Relaxed surfaces of ScCa15Se15AsO48 (P1)

Miller indices refer to the conventional cell with roughly a = 12.7 Å, b = 13.5 Å, c = 8.2 Å, alpha = 90.0°, beta = 127.3°, gamma = 90.0°. A slab's termination, or an adsorbate's site, needn't be the most stable one. Unless it was free, the lattice is the bulk crystal's, which may come from another functional.

A (100) slab (2 As, 30 Ca, 96 O, 2 Sc and 30 Se atoms), relaxed in r2SCAN with the first 84 atoms held:
160
Lattice="8.1698 0 0 0.0568 13.5415 0 0 0 34.5003" pbc="T T F"
O 5.365 0.586 11.741
O 1.272 2.766 11.763
O 5.353 7.313 11.78
O 1.25 9.494 11.792
O 3.608 10.564 12.744
O 3.532 3.923 12.804
O 7.609 6.165 12.823
O 7.632 12.928 12.949
Se 5.128 4.455 13.024
Se 1.038 5.625 13.029
Se 5.12 11.254 13.033
As 1.119 12.394 13.035
O 2.006 0.14 13.834
O 5.917 3.152 13.767
O 1.856 6.913 13.757
O 5.996 10.035 13.811
Ca 2.093 2.453 14.05
Ca 6.116 0.815 14.053
Ca 6.154 7.636 14.072
Ca 2.101 9.276 14.076
O 0.957 4.587 14.4
O 5.042 5.494 14.392
O 4.822 12.319 14.369
O 1.218 11.458 14.585
O 4.025 8.065 15.223
O 3.992 1.119 15.301
O 0.019 2.062 15.266
O 8.203 8.845 15.254
Sc 2.911 12.671 15.442
Ca 7.043 4.2 15.584
Ca 2.963 5.862 15.579
Ca 7.219 10.993 15.573
O 3.225 3.503 15.895
O 7.255 6.538 15.889
O 3.297 10.458 15.875
O 7.25 13.309 15.908
Se 8.11 0.997 16.597
Se 8.082 7.815 16.629
Se 4.037 9.102 16.595
O 1.532 0.354 16.72
Se 3.982 2.194 16.651
O 5.608 2.653 16.808
O 5.673 9.494 16.771
O 1.498 7.258 16.853
O 3.794 12.905 17.647
O 7.814 3.883 17.873
O 3.773 6.162 17.851
O 7.852 10.669 17.894
Se 5.376 12.327 18.006
Se 1.251 4.394 18.076
Se 5.356 5.587 18.066
Se 1.297 11.157 18.086
O 6.09 0.054 18.826
O 2.04 3.077 18.786
O 6.185 6.862 18.806
O 2.059 9.852 18.837
Ca 2.315 0.753 19.089
Ca 6.375 2.399 19.131
Ca 2.296 7.547 19.145
Ca 6.365 9.203 19.123
O 5.147 11.265 19.327
O 5.249 4.541 19.423
O 1.242 12.213 19.442
O 1.192 5.411 19.458
O 0.213 1.153 20.318
O 4.281 2.06 20.288
O 0.183 7.926 20.329
O 4.276 8.787 20.316
Ca 3.168 4.156 20.637
Ca 7.261 5.805 20.653
Ca 3.144 10.932 20.689
Ca 7.357 12.598 20.72
O 3.513 13.254 20.884
O 7.484 3.477 20.959
O 3.409 6.461 20.963
O 7.473 10.26 20.963
Se 4.205 1.016 21.653
Se 0.124 2.183 21.693
Se 4.197 7.769 21.695
Se 0.095 8.952 21.702
O 5.816 0.531 21.878
O 1.724 2.71 21.901
O 5.804 7.257 21.917
O 1.701 9.439 21.929
O 7.343 3.664 7.894
Se 0.705 4.33 7.866
Se 4.805 5.737 7.878
O 3.26 6.376 7.905
O 7.363 10.447 7.92
Se 0.734 11.094 7.886
Se 4.858 12.498 7.909
O 3.335 13.189 7.88
O 1.716 3.124 8.531
O 5.8 6.954 8.548
O 5.811 0.148 8.606
O 1.728 9.882 8.563
Ca 1.826 0.854 9.114
Ca 5.917 2.42 9.141
Ca 1.826 7.625 9.138
Ca 5.898 9.223 9.142
O 4.823 4.644 9.235
O 0.712 5.424 9.226
O 0.762 12.196 9.238
O 4.805 11.397 9.256
O 3.801 2.121 10.213
O 7.88 7.966 10.248
O 3.789 8.843 10.233
O 7.903 1.2 10.253
Ca 2.717 4.243 10.407
Ca 6.798 5.825 10.425
Ca 2.696 11.02 10.472
Ca 6.887 12.603 10.517
O 6.999 3.515 10.922
O 2.919 6.529 10.916
O 6.982 10.276 10.941
O 3.005 13.336 10.881
Se 3.754 1.094 11.593
Se 7.841 2.226 11.629
Se 3.741 7.831 11.62
Se 7.818 8.977 11.636
O 4.003 10.547 22.909
O 3.967 3.884 22.992
O 8.043 6.103 23.019
As 1.466 12.328 23.035
Se 5.567 4.419 23.13
Se 1.472 5.555 23.135
Se 5.543 11.211 23.098
O 7.977 12.818 23.169
O 2.393 0.068 23.813
O 6.401 3.12 23.834
O 2.335 6.828 23.846
O 6.432 9.983 23.85
Ca 2.538 2.371 24.227
Ca 6.535 0.78 24.291
Ca 6.597 7.612 24.289
Ca 2.551 9.177 24.257
O 5.285 12.276 24.444
O 1.421 4.514 24.512
O 5.515 5.443 24.519
O 1.643 11.343 24.538
Sc 3.271 12.55 25.333
O 4.385 1.063 25.506
O 0.547 1.926 25.543
O 4.488 8.117 25.504
O 0.476 8.74 25.485
Ca 7.668 10.997 25.514
Ca 7.495 4.17 25.606
Ca 3.407 5.762 25.609
O 3.622 10.528 26.087
O 3.574 3.46 26.157
O 7.577 6.459 26.183
O 7.623 13.219 26.206
O 6.089 2.725 26.728
O 2.064 13.479 26.717
Se 0.521 0.778 26.828
Se 4.501 2.199 26.833
Se 0.436 7.651 26.85
Se 4.571 9.278 26.804
O 6.147 9.815 26.773
O 1.951 6.945 26.865

A (100) slab (2 As, 30 Ca, 96 O, 2 Sc and 30 Se atoms), relaxed in r2SCAN with the first 81 atoms held:
160
Lattice="8.1698 0 0 0.0568 13.5415 0 0 0 34.343" pbc="T T F"
O 3.794 12.905 12.414
O 7.814 3.883 12.639
O 3.773 6.162 12.617
O 7.852 10.669 12.66
Se 1.251 4.394 12.843
Se 5.356 5.587 12.833
Se 5.376 12.327 12.772
Se 1.297 11.157 12.852
O 6.09 0.054 13.592
O 2.04 3.077 13.553
O 6.185 6.862 13.572
O 2.059 9.852 13.603
Ca 2.315 0.753 13.855
Ca 6.375 2.399 13.897
Ca 2.296 7.547 13.911
Ca 6.365 9.203 13.889
O 5.147 11.265 14.094
O 5.249 4.541 14.189
O 1.192 5.411 14.225
O 1.242 12.213 14.208
O 0.213 1.153 15.084
O 4.281 2.06 15.054
O 0.183 7.926 15.095
O 4.276 8.787 15.082
Ca 3.168 4.156 15.403
Ca 7.261 5.805 15.42
Ca 3.144 10.932 15.455
Ca 7.357 12.598 15.487
O 7.484 3.477 15.725
O 3.409 6.461 15.729
O 7.473 10.26 15.73
O 3.513 13.254 15.651
Se 4.205 1.016 16.419
Se 0.124 2.183 16.459
Se 4.197 7.769 16.462
Se 0.095 8.952 16.469
O 5.816 0.531 16.645
O 1.724 2.71 16.667
O 5.804 7.257 16.683
O 1.701 9.439 16.696
O 4.059 10.509 17.647
O 3.983 3.868 17.708
O 8.061 6.11 17.727
Se 5.579 4.4 17.928
Se 1.489 5.57 17.933
Se 5.572 11.199 17.937
As 1.57 12.338 17.939
O 8.083 12.873 17.853
O 2.458 0.085 18.738
O 6.368 3.097 18.671
O 2.307 6.858 18.661
O 6.447 9.98 18.715
Ca 6.568 0.759 18.957
Ca 2.544 2.397 18.953
Ca 6.605 7.581 18.976
Ca 2.553 9.22 18.98
O 1.408 4.532 19.303
O 5.493 5.439 19.296
O 5.274 12.264 19.272
O 1.669 11.403 19.488
O 4.476 8.01 20.126
O 4.444 1.064 20.205
O 0.471 2.006 20.169
O 0.485 8.79 20.158
Sc 3.363 12.616 20.346
Ca 7.494 4.145 20.487
Ca 3.414 5.807 20.482
Ca 7.67 10.938 20.477
O 3.677 3.448 20.799
O 7.706 6.483 20.793
O 3.748 10.403 20.779
O 7.702 13.254 20.812
Se 0.391 0.942 21.501
Se 0.364 7.76 21.532
Se 4.488 9.047 21.498
O 1.983 0.298 21.624
Se 4.433 2.139 21.555
O 6.06 2.598 21.711
O 6.125 9.439 21.675
O 1.949 7.203 21.757
O 4.246 12.849 22.551
O 3.602 10.244 7.623
O 3.52 3.692 7.746
Se 5.067 4.325 7.725
Se 0.965 5.745 7.721
Se 5.016 11.11 7.731
O 7.607 6.423 7.753
As 1.02 12.426 7.823
O 7.561 12.882 8.131
O 6.046 3.093 8.4
O 1.991 6.931 8.395
O 6.09 10.006 8.467
O 2.006 0.161 8.565
Ca 6.108 0.814 9.005
Ca 2.08 2.424 8.953
Ca 6.18 7.684 8.989
Ca 2.154 9.208 9.005
O 0.963 4.633 9.071
O 5.086 5.421 9.083
O 4.76 12.238 9.076
O 1.323 11.435 9.353
O 3.979 1.118 10.098
O 8.164 2.07 10.092
O 4.051 8.008 10.072
O 8.193 8.85 10.058
Sc 2.916 12.647 10.146
Ca 7.246 11.074 10.209
Ca 7.053 4.231 10.259
Ca 2.986 5.824 10.257
O 3.19 3.482 10.749
O 7.251 6.551 10.748
O 3.303 10.391 10.745
O 7.216 13.346 10.853
Se 8.114 7.832 11.443
Se 4.09 9.059 11.439
O 1.543 0.377 11.496
Se 8.129 1.035 11.454
Se 3.993 2.177 11.463
O 5.618 2.655 11.549
O 5.727 9.475 11.519
O 1.538 7.269 11.587
O 0.072 3.848 22.821
O 4.195 6.096 22.799
Se 5.824 12.266 22.813
Se 1.687 4.352 22.931
Se 5.783 5.519 22.924
O 0.12 10.651 22.861
Se 1.752 11.116 22.937
O 6.563 0.008 23.584
O 2.511 3.042 23.616
O 6.648 6.786 23.639
O 2.554 9.811 23.65
Ca 2.766 0.737 24.078
Ca 6.816 2.321 24.088
Ca 2.738 7.516 24.122
Ca 6.823 9.108 24.082
O 5.663 11.24 24.188
O 5.711 4.474 24.29
O 1.668 5.364 24.323
O 1.754 12.162 24.305
O 0.643 1.134 25.258
O 4.725 1.928 25.286
O 0.634 7.92 25.314
O 4.755 8.693 25.334
Ca 7.753 12.476 25.322
Ca 3.617 4.128 25.406
Ca 7.716 5.697 25.41
Ca 3.657 10.882 25.433
O 7.808 3.426 25.986
O 3.73 6.393 26.009
O 7.803 10.235 25.966
O 3.804 13.16 25.961
O 6.289 0.177 26.595
Se 4.75 0.826 26.637
Se 0.646 2.207 26.634
O 2.182 2.868 26.624
O 2.168 9.681 26.646
O 6.273 6.907 26.667
Se 4.747 7.587 26.685
Se 0.629 9.027 26.658
